Relaxed structures: BaMgBiH

In BaMgBiH, every Ba atom was replaced by Ca, Sr or Pb. Each began in the structure of BaMgBiH, and the atoms and the lattice relaxed within its symmetry.

BaMgBiH (P4/nmm), relaxed in PBEsol (our DFT code):
{"group": "P4/nmm", "origin": 2, "cell": {"a": 4.705, "c": 9.156}, "sites": [["Ba", "2c", 0.25, 0.25, 0.6322], ["Bi", "2c", 0.25, 0.25, 0.1972], ["H", "2b", 0.25, 0.75, 0.5], ["Mg", "2a", 0.25, 0.75, 0]]}

BaMgBiH (P4/nmm), relaxed in vdW-DF3-opt1 (Quantum ESPRESSO):
{"group": "P4/nmm", "origin": 2, "cell": {"a": 4.705, "c": 9.232}, "sites": [["Ba", "2c", 0.25, 0.25, 0.633], ["Bi", "2c", 0.25, 0.25, 0.1946], ["H", "2b", 0.25, 0.75, 0.5], ["Mg", "2a", 0.25, 0.75, 0]]}

BaMgBiH (P4/nmm), relaxed in rSCAN (VASP):
{"group": "P4/nmm", "origin": 2, "cell": {"a": 4.728, "c": 9.565}, "sites": [["Ba", "2c", 0.25, 0.25, 0.6344], ["Bi", "2c", 0.25, 0.25, 0.1882], ["H", "2b", 0.25, 0.75, 0.5], ["Mg", "2a", 0.25, 0.75, 0]]}

BaMgBiH (P4/nmm), relaxed in LDA (SIESTA):
{"group": "P4/nmm", "origin": 2, "cell": {"a": 4.67, "c": 9.087}, "sites": [["Ba", "2c", 0.25, 0.25, 0.6336], ["Bi", "2c", 0.25, 0.25, 0.1983], ["H", "2b", 0.25, 0.75, 0.5], ["Mg", "2a", 0.25, 0.75, 0]]}

CaMgBiH (P4/nmm), relaxed in PBEsol (our DFT code):
{"group": "P4/nmm", "origin": 2, "cell": {"a": 4.396, "c": 8.815}, "sites": [["Bi", "2c", 0.25, 0.25, 0.218], ["Ca", "2c", 0.25, 0.25, 0.611], ["H", "2b", 0.25, 0.75, 0.5], ["Mg", "2a", 0.25, 0.75, 0]]}

CaMgBiH (P4/nmm), relaxed in vdW-DF3-opt1 (Quantum ESPRESSO):
{"group": "P4/nmm", "origin": 2, "cell": {"a": 4.385, "c": 8.841}, "sites": [["Bi", "2c", 0.25, 0.25, 0.2166], ["Ca", "2c", 0.25, 0.25, 0.6105], ["H", "2b", 0.25, 0.75, 0.5], ["Mg", "2a", 0.25, 0.75, 0]]}

CaMgBiH (P4/nmm), relaxed in rSCAN (VASP):
{"group": "P4/nmm", "origin": 2, "cell": {"a": 4.435, "c": 8.979}, "sites": [["Bi", "2c", 0.25, 0.25, 0.2122], ["Ca", "2c", 0.25, 0.25, 0.6105], ["H", "2b", 0.25, 0.75, 0.5], ["Mg", "2a", 0.25, 0.75, 0]]}

CaMgBiH (P4/nmm), relaxed in LDA (SIESTA):
{"group": "P4/nmm", "origin": 2, "cell": {"a": 4.355, "c": 8.729}, "sites": [["Bi", "2c", 0.25, 0.25, 0.2204], ["Ca", "2c", 0.25, 0.25, 0.6108], ["H", "2b", 0.25, 0.75, 0.5], ["Mg", "2a", 0.25, 0.75, 0]]}

SrMgBiH (P4/nmm), relaxed in PBEsol (our DFT code):
{"group": "P4/nmm", "origin": 2, "cell": {"a": 4.532, "c": 9.053}, "sites": [["Bi", "2c", 0.25, 0.25, 0.2068], ["H", "2b", 0.25, 0.75, 0.5], ["Mg", "2a", 0.25, 0.75, 0], ["Sr", "2c", 0.25, 0.25, 0.6227]]}

SrMgBiH (P4/nmm), relaxed in vdW-DF3-opt1 (Quantum ESPRESSO):
{"group": "P4/nmm", "origin": 2, "cell": {"a": 4.524, "c": 9.086}, "sites": [["Bi", "2c", 0.25, 0.25, 0.2053], ["H", "2b", 0.25, 0.75, 0.5], ["Mg", "2a", 0.25, 0.75, 0], ["Sr", "2c", 0.25, 0.25, 0.6227]]}

SrMgBiH (P4/nmm), relaxed in rSCAN (VASP):
{"group": "P4/nmm", "origin": 2, "cell": {"a": 4.566, "c": 9.3}, "sites": [["Bi", "2c", 0.25, 0.25, 0.1999], ["H", "2b", 0.25, 0.75, 0.5], ["Mg", "2a", 0.25, 0.75, 0], ["Sr", "2c", 0.25, 0.25, 0.6236]]}

SrMgBiH (P4/nmm), relaxed in HSE06 (our DFT code):
{"group": "P4/nmm", "origin": 2, "cell": {"a": 4.555, "c": 9.296}, "sites": [["Bi", "2c", 0.25, 0.25, 0.1994], ["H", "2b", 0.25, 0.75, 0.5], ["Mg", "2a", 0.25, 0.75, 0], ["Sr", "2c", 0.25, 0.25, 0.6244]]}

SrMgBiH (P4/nmm), relaxed in LDA (SIESTA):
{"group": "P4/nmm", "origin": 2, "cell": {"a": 4.493, "c": 8.985}, "sites": [["Bi", "2c", 0.25, 0.25, 0.2082], ["H", "2b", 0.25, 0.75, 0.5], ["Mg", "2a", 0.25, 0.75, 0], ["Sr", "2c", 0.25, 0.25, 0.6233]]}

PbMgBiH (P4/nmm), unstable to distortion according to a learned potential, relaxed in PBEsol (our DFT code):
{"group": "P4/nmm", "origin": 2, "cell": {"a": 4.537, "c": 8.713}, "sites": [["Bi", "2c", 0.25, 0.25, 0.2162], ["H", "2b", 0.25, 0.75, 0.5], ["Mg", "2a", 0.25, 0.75, 0], ["Pb", "2c", 0.25, 0.25, 0.6078]]}

PbMgBiH (P4/nmm), unstable to distortion according to a learned potential, relaxed in vdW-DF3-opt1 (Quantum ESPRESSO):
{"group": "P4/nmm", "origin": 2, "cell": {"a": 4.547, "c": 8.751}, "sites": [["Bi", "2c", 0.25, 0.25, 0.2135], ["H", "2b", 0.25, 0.75, 0.5], ["Mg", "2a", 0.25, 0.75, 0], ["Pb", "2c", 0.25, 0.25, 0.6075]]}

PbMgBiH (P4/nmm), unstable to distortion according to a learned potential, relaxed in rSCAN (VASP):
{"group": "P4/nmm", "origin": 2, "cell": {"a": 4.605, "c": 8.791}, "sites": [["Bi", "2c", 0.25, 0.25, 0.2099], ["H", "2b", 0.25, 0.75, 0.5], ["Mg", "2a", 0.25, 0.75, 0], ["Pb", "2c", 0.25, 0.25, 0.6001]]}

PbMgBiH (P4/nmm), unstable to distortion according to a learned potential, relaxed in HSE06 (our DFT code):
{"group": "P4/nmm", "origin": 2, "cell": {"a": 4.582, "c": 8.782}, "sites": [["Bi", "2c", 0.25, 0.25, 0.2109], ["H", "2b", 0.25, 0.75, 0.5], ["Mg", "2a", 0.25, 0.75, 0], ["Pb", "2c", 0.25, 0.25, 0.6061]]}

PbMgBiH (P4/nmm), unstable to distortion according to a learned potential, relaxed in LDA (SIESTA):
{"group": "P4/nmm", "origin": 2, "cell": {"a": 4.507, "c": 8.738}, "sites": [["Bi", "2c", 0.25, 0.25, 0.2155], ["H", "2b", 0.25, 0.75, 0.5], ["Mg", "2a", 0.25, 0.75, 0], ["Pb", "2c", 0.25, 0.25, 0.6108]]}

PbMgBiH (P4/nmm), held on the lattice of BaMgBiH, relaxed in r2SCAN (our DFT code):
{"group": "P4/nmm", "origin": 2, "cell": {"a": 4.723, "c": 9.585}, "sites": [["Bi", "2c", 0.25, 0.25, 0.1979], ["H", "2b", 0.25, 0.75, 0.5], ["Mg", "2a", 0.25, 0.75, 0], ["Pb", "2c", 0.25, 0.25, 0.5963]]}

PbMgBiH (P4/nmm), held on the lattice of BaMgBiH, relaxed in PBEsol (our DFT code):
{"group": "P4/nmm", "origin": 2, "cell": {"a": 4.706, "c": 9.151}, "sites": [["Bi", "2c", 0.25, 0.25, 0.2082], ["H", "2b", 0.25, 0.75, 0.5], ["Mg", "2a", 0.25, 0.75, 0], ["Pb", "2c", 0.25, 0.25, 0.5914]]}

PbMgBiH (P4/nmm), held on the lattice of BaMgBiH, relaxed in vdW-DF3-opt1 (Quantum ESPRESSO):
{"group": "P4/nmm", "origin": 2, "cell": {"a": 4.706, "c": 9.227}, "sites": [["Bi", "2c", 0.25, 0.25, 0.2057], ["H", "2b", 0.25, 0.75, 0.5], ["Mg", "2a", 0.25, 0.75, 0], ["Pb", "2c", 0.25, 0.25, 0.5938]]}

PbMgBiH (P4/nmm), held on the lattice of BaMgBiH, relaxed in rSCAN (VASP):
{"group": "P4/nmm", "origin": 2, "cell": {"a": 4.725, "c": 9.58}, "sites": [["Bi", "2c", 0.25, 0.25, 0.1993], ["H", "2b", 0.25, 0.75, 0.5], ["Mg", "2a", 0.25, 0.75, 0], ["Pb", "2c", 0.25, 0.25, 0.5914]]}

PbMgBiH (P4/nmm), held on the lattice of BaMgBiH, relaxed in HSE06 (our DFT code):
{"group": "P4/nmm", "origin": 2, "cell": {"a": 4.714, "c": 9.564}, "sites": [["Bi", "2c", 0.25, 0.25, 0.2], ["H", "2b", 0.25, 0.75, 0.5], ["Mg", "2a", 0.25, 0.75, 0], ["Pb", "2c", 0.25, 0.25, 0.6016]]}

PbMgBiH (P4/nmm), held on the lattice of BaMgBiH, relaxed in LDA (SIESTA):
{"group": "P4/nmm", "origin": 2, "cell": {"a": 4.671, "c": 9.084}, "sites": [["Bi", "2c", 0.25, 0.25, 0.2087], ["H", "2b", 0.25, 0.75, 0.5], ["Mg", "2a", 0.25, 0.75, 0], ["Pb", "2c", 0.25, 0.25, 0.5975]]}
